Relaxed crystal structures

La3Mo2N6 (I4/mmm), relaxed in r2SCAN:
{"group": "I4/mmm", "cell": {"a": 4, "c": 20.01}, "sites": [["La", "2a", 0, 0, 0], ["La", "4e", 0, 0, 0.1808], ["Mo", "4e", 0, 0, 0.4002], ["N", "4e", 0, 0, 0.304], ["N", "8g", 0, 0.5, 0.0867]]}

Zr3SiN (Cmcm), relaxed in r2SCAN:
{"group": "Cmcm", "cell": {"a": 3.473, "b": 11.118, "c": 8.604}, "sites": [["Zr", "4c", 0, 0.0594, 0.25], ["Zr", "8f", 0, 0.3689, 0.0528], ["Si", "4c", 0, 0.7465, 0.25], ["N", "4a", 0, 0, 0]]}

Pr6Ni2N (P21/c), relaxed in r2SCAN:
{"group": "P2_1/c", "cell": {"a": 6.627, "b": 7.088, "c": 12.003, "beta": 122.9}, "sites": [["Pr", "4e", 0.1077, 0.0452, 0.2374], ["Pr", "4e", 0.2406, 0.6868, 0.0662], ["Pr", "4e", 0.3776, 0.1732, 0.0641], ["Ni", "4e", 0.3049, 0.0962, 0.758], ["N", "2a", 0, 0, 0]]}

Pr6Ni2N (C2/m), relaxed in r2SCAN:
{"group": "C2/m", "cell": {"a": 13.032, "b": 3.762, "c": 9.765, "beta": 96.83}, "sites": [["Pr", "4i", 0.0735, 0, 0.2504], ["Pr", "4i", 0.3729, 0, 0.0476], ["Pr", "4i", 0.3502, 0, 0.4062], ["Ni", "4i", 0.7481, 0, 0.2287], ["N", "2a", 0, 0, 0]]}
